Computed properties of FrNa2Cu3P2 (R-3m)

The starting structure is a guess, made by putting other elements into another crystal's structure, with its cell estimated from like compounds, by learned potentials and a fit to DFT's volumes.

How was it computed?
We optimised the atoms and lattice with plane-wave HSE06 in VASP, keeping the symmetry. We then ran the hybrid sX-LDA (VASP) on the result. For comparison we relaxed it with r2SCAN (VASP) and the machine-learned potential PET-MAD-S 1.6.

Computing times, on virtual CPUs of a shared Intel Xeon server
Method | k-points | One run
HSE06 (VASP) | 3×3×3 | 5.7 min on 12 CPUs
r2SCAN (VASP) | 6×6×6 | 3.8 min on 8 CPUs
sX-LDA (VASP) | 3×3×3 | 5.2 min on 8 CPUs
PET-MAD-S 1.6 | n/a | under 1 s on 1 CPU
One run is the wall time to compute the 8-atom cell from scratch, at fixed geometry with those k-points, plus any analysis of its bands, orbitals and charges, which differs between methods. Semilocal runs correct the energies, forces and stresses of HSE06 (VASP) for a coarse k-mesh, and a single run's time leaves them out.

The formation energy's elemental references include orthorhombic P. sX-LDA is the LDA with full exact exchange under Thomas-Fermi (exponential) screening. This is VASP's form of it, with one range for all crystals, so its errors needn't be those of other published forms. sX-LDA typically makes a semiconductor's gap 0.5 eV too narrow. The HSE06 k-mesh is coarse, which can put its gap about 0.05 eV off.

Where are the atoms?
The crystal is trigonal (R-3m). Its primitive cell in JSON:
{"lattice_angstrom": [[-5.294, 0.0, 0.0], [2.647, -4.5847, 0.0], [2.647, 1.5282, 7.9774]], "species": ["Na", "Na", "P", "P", "Cu", "Cu", "Cu", "Fr"], "fractional": [[0.8639, 0.432, 0.2959], [0.1361, 0.568, 0.7041], [0.473, 0.2365, 0.7096], [0.527, 0.7635, 0.2904], [0.5, 0.5, 0.5], [0.0, 0.0, 0.5], [0.5, 0.0, 0.5], [0.0, 0.0, 0.0]]}

What does the calculation predict?
Property | HSE06 | r2SCAN | PET-MAD-S 1.6 | sX-LDA
Band gap (eV) | 1.32 | 0.60 | n/a | 1.49
Formation energy (eV/atom) | −0.364 | −0.384 | −0.393 | n/a
Volume per atom (Å³) | 24.20 | 23.64 | 23.96 | n/a
Bulk modulus (GPa) | n/a | n/a | 31 | n/a

In HSE06 the gap is direct.

What is known of its stability?
At 0 K, PET-MAD-S 1.6 finds no imaginary vibration in a supercell of 64 atoms.